Relaxed structures from a DFT study of SiF3 adsorbed on Si-terminated tetragonal WSi2(112)

They can include metastable forms and reference structures, such as a clean host or a free molecule. Learned potentials proposed many of the starting structures, and made any amorphous part.

A slab (F3Si61W24), relaxed in rev-vdW-DF2 with the first 48 atoms held:
88
Lattice="12.8777 0 0 -3.2607 9.6582 0 0 0 25" pbc="T T F"
Si 3.079 3.092 6
Si 9.518 3.092 6
Si -0.154 6.311 6
Si 6.285 6.311 6
Si 3.051 9.531 6
Si 9.49 9.531 6
Si 5.51 2.3 6.67
Si 11.949 2.3 6.67
Si 2.276 5.519 6.67
Si 8.715 5.519 6.67
Si -0.957 8.739 6.67
Si 5.482 8.739 6.67
W 1.479 1.485 7.322
W 7.918 1.485 7.322
W 4.685 4.705 7.322
W 11.124 4.705 7.322
W 1.451 7.924 7.322
W 7.89 7.924 7.322
Si 3.887 0.671 7.973
Si 10.326 0.671 7.973
Si 0.654 3.89 7.973
Si 7.093 3.89 7.973
Si 3.86 7.109 7.973
Si 10.299 7.109 7.973
Si 3.085 3.098 8.643
Si 9.524 3.098 8.643
Si -0.148 6.317 8.643
Si 6.29 6.317 8.643
Si 3.057 9.537 8.643
Si 9.496 9.537 8.643
W 5.493 2.283 9.294
W 11.932 2.283 9.294
W 2.26 5.503 9.294
W 8.699 5.503 9.294
W -0.973 8.722 9.294
W 5.465 8.722 9.294
Si 1.462 1.468 9.946
Si 7.901 1.468 9.946
Si 4.668 4.688 9.946
Si 11.107 4.688 9.946
Si 1.435 7.907 9.946
Si 7.874 7.907 9.946
Si 3.893 0.676 10.616
Si 10.332 0.676 10.616
Si 0.66 3.896 10.616
Si 7.099 3.896 10.616
Si 3.866 7.115 10.616
Si 10.304 7.115 10.616
W 3.074 3.089 11.273
W 9.519 3.092 11.278
W -0.148 6.306 11.264
W 6.283 6.309 11.275
W 3.051 9.528 11.271
W 9.485 9.533 11.269
Si 5.499 2.298 11.876
Si 11.941 2.298 11.876
Si 2.267 5.519 11.878
Si 8.711 5.519 11.873
Si -0.956 8.738 11.873
Si 5.477 8.737 11.876
Si 1.463 1.451 12.753
Si 7.905 1.452 12.758
Si 4.668 4.672 12.761
Si 11.109 4.689 12.765
Si 1.436 7.891 12.765
Si 7.884 7.889 12.768
W 3.915 0.701 13.184
W 10.356 0.704 13.187
W 0.678 3.919 13.179
W 7.114 3.917 13.171
W 3.892 7.14 13.178
W 10.328 7.134 13.159
Si 3.082 3.044 13.89
Si 9.502 3.057 13.887
Si -0.152 6.267 13.885
Si 6.302 6.251 13.893
Si 3.058 9.482 13.889
Si 9.496 9.471 13.889
Si -0.726 2.204 14.371
Si 5.732 2.206 14.367
Si 2.485 5.424 14.376
Si 5.697 8.636 14.37
Si -0.806 8.662 14.361
Si 8.927 5.405 14.47
Si 8.836 5.453 16.802
F 7.954 6.678 17.332
F 10.294 5.637 17.431
F 8.223 4.131 17.456

A slab (F3Si61W24), relaxed in rev-vdW-DF2 with the first 48 atoms held:
88
Lattice="12.8777 0 0 -3.2607 9.6582 0 0 0 25" pbc="T T F"
Si 3.079 3.092 6
Si 9.518 3.092 6
Si -0.154 6.311 6
Si 6.285 6.311 6
Si 3.051 9.531 6
Si 9.49 9.531 6
Si 5.51 2.3 6.67
Si 11.949 2.3 6.67
Si 2.276 5.519 6.67
Si 8.715 5.519 6.67
Si -0.957 8.739 6.67
Si 5.482 8.739 6.67
W 1.479 1.485 7.322
W 7.918 1.485 7.322
W 4.685 4.705 7.322
W 11.124 4.705 7.322
W 1.451 7.924 7.322
W 7.89 7.924 7.322
Si 3.887 0.671 7.973
Si 10.326 0.671 7.973
Si 0.654 3.89 7.973
Si 7.093 3.89 7.973
Si 3.86 7.109 7.973
Si 10.299 7.109 7.973
Si 3.085 3.098 8.643
Si 9.524 3.098 8.643
Si -0.148 6.317 8.643
Si 6.29 6.317 8.643
Si 3.057 9.537 8.643
Si 9.496 9.537 8.643
W 5.493 2.283 9.294
W 11.932 2.283 9.294
W 2.26 5.503 9.294
W 8.699 5.503 9.294
W -0.973 8.722 9.294
W 5.465 8.722 9.294
Si 1.462 1.468 9.946
Si 7.901 1.468 9.946
Si 4.668 4.688 9.946
Si 11.107 4.688 9.946
Si 1.435 7.907 9.946
Si 7.874 7.907 9.946
Si 3.893 0.676 10.616
Si 10.332 0.676 10.616
Si 0.66 3.896 10.616
Si 7.099 3.896 10.616
Si 3.866 7.115 10.616
Si 10.304 7.115 10.616
W 3.08 3.092 11.278
W 9.513 3.089 11.273
W -0.155 6.309 11.275
W 6.29 6.306 11.264
W 3.046 9.533 11.269
W 9.49 9.528 11.271
Si 5.502 2.298 11.876
Si 11.938 2.298 11.876
Si 2.273 5.519 11.873
Si 8.706 5.519 11.878
Si -0.962 8.737 11.876
Si 5.483 8.738 11.873
Si 1.466 1.452 12.758
Si 7.902 1.451 12.753
Si 4.67 4.689 12.765
Si 11.107 4.672 12.761
Si 1.445 7.889 12.768
Si 7.875 7.891 12.765
W 3.917 0.704 13.187
W 10.354 0.701 13.184
W 0.675 3.918 13.171
W 7.116 3.919 13.179
W 3.889 7.134 13.159
W 10.33 7.14 13.178
Si 9.521 3.044 13.89
Si 3.063 3.057 13.888
Si -0.137 6.251 13.893
Si 6.287 6.267 13.885
Si 3.057 9.471 13.889
Si 9.497 9.482 13.889
Si -0.706 2.205 14.367
Si 5.713 2.204 14.371
Si 8.924 5.424 14.376
Si -0.742 8.636 14.37
Si 5.632 8.662 14.361
Si 2.487 5.405 14.469
Si 2.397 5.457 16.802
F 1.516 6.683 17.33
F 3.855 5.64 17.431
F 1.782 4.136 17.458

A slab (F3Si61W24), relaxed in rev-vdW-DF2 with the first 48 atoms held:
88
Lattice="12.8777 0 0 -3.2607 9.6582 0 0 0 25" pbc="T T F"
Si 3.079 3.092 6
Si 9.518 3.092 6
Si -0.154 6.311 6
Si 6.285 6.311 6
Si 3.051 9.531 6
Si 9.49 9.531 6
Si 5.51 2.3 6.67
Si 11.949 2.3 6.67
Si 2.276 5.519 6.67
Si 8.715 5.519 6.67
Si -0.957 8.739 6.67
Si 5.482 8.739 6.67
W 1.479 1.485 7.322
W 7.918 1.485 7.322
W 4.685 4.705 7.322
W 11.124 4.705 7.322
W 1.451 7.924 7.322
W 7.89 7.924 7.322
Si 3.887 0.671 7.973
Si 10.326 0.671 7.973
Si 0.654 3.89 7.973
Si 7.093 3.89 7.973
Si 3.86 7.109 7.973
Si 10.299 7.109 7.973
Si 3.085 3.098 8.643
Si 9.524 3.098 8.643
Si -0.148 6.317 8.643
Si 6.29 6.317 8.643
Si 3.057 9.537 8.643
Si 9.496 9.537 8.643
W 5.493 2.283 9.294
W 11.932 2.283 9.294
W 2.26 5.503 9.294
W 8.699 5.503 9.294
W -0.973 8.722 9.294
W 5.465 8.722 9.294
Si 1.462 1.468 9.946
Si 7.901 1.468 9.946
Si 4.668 4.688 9.946
Si 11.107 4.688 9.946
Si 1.435 7.907 9.946
Si 7.874 7.907 9.946
Si 3.893 0.676 10.616
Si 10.332 0.676 10.616
Si 0.66 3.896 10.616
Si 7.099 3.896 10.616
Si 3.866 7.115 10.616
Si 10.304 7.115 10.616
W 3.085 3.086 11.264
W 9.517 3.09 11.275
W -0.16 6.313 11.269
W 6.284 6.309 11.271
W 3.047 9.528 11.273
W 9.491 9.531 11.278
Si 5.5 2.3 11.878
Si 11.945 2.299 11.873
Si 2.277 5.518 11.873
Si 8.71 5.518 11.876
Si -0.965 8.737 11.876
Si 5.472 8.736 11.876
Si 1.465 1.469 12.765
Si 7.902 1.453 12.761
Si 4.67 4.672 12.765
Si 11.117 4.67 12.767
Si 1.436 7.89 12.753
Si 7.877 7.891 12.758
W 3.911 0.7 13.179
W 10.348 0.698 13.172
W 0.683 3.915 13.16
W 7.125 3.921 13.178
W 3.888 7.14 13.184
W 10.328 7.143 13.187
Si 3.081 3.047 13.885
Si 9.535 3.031 13.892
Si -0.149 6.252 13.889
Si 6.291 6.262 13.889
Si 3.054 9.482 13.89
Si 9.475 9.496 13.887
Si 5.719 2.204 14.376
Si 2.427 5.442 14.361
Si 8.932 5.415 14.37
Si -0.753 8.642 14.371
Si 5.706 8.644 14.367
Si -0.716 2.184 14.47
Si 12.057 2.217 16.803
F 11.1 3.383 17.337
F 11.52 0.855 17.443
F 0.619 2.482 17.444

A slab (F3Si61W24), relaxed in rev-vdW-DF2 with the first 48 atoms held:
88
Lattice="12.8777 0 0 -3.2607 9.6582 0 0 0 25" pbc="T T F"
Si 3.079 3.092 6
Si 9.518 3.092 6
Si -0.154 6.311 6
Si 6.285 6.311 6
Si 3.051 9.531 6
Si 9.49 9.531 6
Si 5.51 2.3 6.67
Si 11.949 2.3 6.67
Si 2.276 5.519 6.67
Si 8.715 5.519 6.67
Si -0.957 8.739 6.67
Si 5.482 8.739 6.67
W 1.479 1.485 7.322
W 7.918 1.485 7.322
W 4.685 4.705 7.322
W 11.124 4.705 7.322
W 1.451 7.924 7.322
W 7.89 7.924 7.322
Si 3.887 0.671 7.973
Si 10.326 0.671 7.973
Si 0.654 3.89 7.973
Si 7.093 3.89 7.973
Si 3.86 7.109 7.973
Si 10.299 7.109 7.973
Si 3.085 3.098 8.643
Si 9.524 3.098 8.643
Si -0.148 6.317 8.643
Si 6.29 6.317 8.643
Si 3.057 9.537 8.643
Si 9.496 9.537 8.643
W 5.493 2.283 9.294
W 11.932 2.283 9.294
W 2.26 5.503 9.294
W 8.699 5.503 9.294
W -0.973 8.722 9.294
W 5.465 8.722 9.294
Si 1.462 1.468 9.946
Si 7.901 1.468 9.946
Si 4.668 4.688 9.946
Si 11.107 4.688 9.946
Si 1.435 7.907 9.946
Si 7.874 7.907 9.946
Si 3.893 0.676 10.616
Si 10.332 0.676 10.616
Si 0.66 3.896 10.616
Si 7.099 3.896 10.616
Si 3.866 7.115 10.616
Si 10.304 7.115 10.616
W 3.078 3.09 11.275
W 9.524 3.086 11.264
W -0.154 6.309 11.271
W 6.279 6.313 11.269
W 3.052 9.531 11.278
W 9.486 9.528 11.273
Si 5.506 2.299 11.873
Si 11.939 2.3 11.878
Si 2.272 5.518 11.876
Si 8.716 5.518 11.874
Si -0.967 8.736 11.876
Si 5.474 8.737 11.876
Si 1.463 1.453 12.761
Si 7.903 1.469 12.765
Si 4.678 4.67 12.768
Si 11.109 4.672 12.765
Si 1.439 7.891 12.758
Si 7.875 7.89 12.753
W 3.909 0.698 13.171
W 10.35 0.7 13.179
W 0.686 3.921 13.178
W 7.122 3.915 13.159
W 3.89 7.143 13.187
W 10.327 7.14 13.184
Si 3.097 3.032 13.893
Si 9.52 3.047 13.885
Si -0.148 6.263 13.889
Si 6.29 6.252 13.889
Si 3.036 9.496 13.887
Si 9.493 9.483 13.89
Si -0.72 2.204 14.376
Si 2.492 5.417 14.37
Si 8.866 5.442 14.361
Si -0.734 8.645 14.367
Si 5.686 8.642 14.371
Si 5.722 2.185 14.47
Si 5.629 2.237 16.802
F 4.734 3.453 17.329
F 7.085 2.436 17.433
F 5.029 0.909 17.459

A slab (F3Si61W24), relaxed in rev-vdW-DF2 with the first 48 atoms held:
88
Lattice="12.8777 0 0 -3.2607 9.6582 0 0 0 25" pbc="T T F"
Si 3.079 3.092 6
Si 9.518 3.092 6
Si -0.154 6.311 6
Si 6.285 6.311 6
Si 3.051 9.531 6
Si 9.49 9.531 6
Si 5.51 2.3 6.67
Si 11.949 2.3 6.67
Si 2.276 5.519 6.67
Si 8.715 5.519 6.67
Si -0.957 8.739 6.67
Si 5.482 8.739 6.67
W 1.479 1.485 7.322
W 7.918 1.485 7.322
W 4.685 4.705 7.322
W 11.124 4.705 7.322
W 1.451 7.924 7.322
W 7.89 7.924 7.322
Si 3.887 0.671 7.973
Si 10.326 0.671 7.973
Si 0.654 3.89 7.973
Si 7.093 3.89 7.973
Si 3.86 7.109 7.973
Si 10.299 7.109 7.973
Si 3.085 3.098 8.643
Si 9.524 3.098 8.643
Si -0.148 6.317 8.643
Si 6.29 6.317 8.643
Si 3.057 9.537 8.643
Si 9.496 9.537 8.643
W 5.493 2.283 9.294
W 11.932 2.283 9.294
W 2.26 5.503 9.294
W 8.699 5.503 9.294
W -0.973 8.722 9.294
W 5.465 8.722 9.294
Si 1.462 1.468 9.946
Si 7.901 1.468 9.946
Si 4.668 4.688 9.946
Si 11.107 4.688 9.946
Si 1.435 7.907 9.946
Si 7.874 7.907 9.946
Si 3.893 0.676 10.616
Si 10.332 0.676 10.616
Si 0.66 3.896 10.616
Si 7.099 3.896 10.616
Si 3.866 7.115 10.616
Si 10.304 7.115 10.616
W 3.078 3.09 11.275
W 9.524 3.086 11.264
W -0.155 6.309 11.272
W 6.279 6.314 11.269
W 3.052 9.531 11.278
W 9.486 9.528 11.272
Si 5.506 2.3 11.872
Si 11.939 2.3 11.878
Si 2.272 5.517 11.876
Si 8.716 5.518 11.874
Si -0.967 8.736 11.876
Si 5.474 8.737 11.876
Si 1.462 1.453 12.762
Si 7.903 1.47 12.767
Si 4.678 4.67 12.769
Si 11.108 4.673 12.766
Si 1.437 7.891 12.759
Si 7.874 7.891 12.752
W 3.908 0.698 13.171
W 10.35 0.7 13.179
W 0.686 3.921 13.178
W 7.123 3.915 13.159
W 3.889 7.142 13.187
W 10.326 7.14 13.184
Si 3.097 3.034 13.892
Si 9.52 3.049 13.885
Si -0.148 6.266 13.888
Si 6.29 6.253 13.889
Si 3.036 9.498 13.888
Si 9.492 9.485 13.89
Si -0.728 2.21 14.376
Si 2.479 5.426 14.371
Si 8.861 5.446 14.362
Si 5.681 8.646 14.371
Si -0.743 8.652 14.368
Si 5.714 2.189 14.468
Si 5.62 2.276 16.799
F 4.912 3.619 17.302
F 7.088 2.272 17.433
F 4.829 1.062 17.472
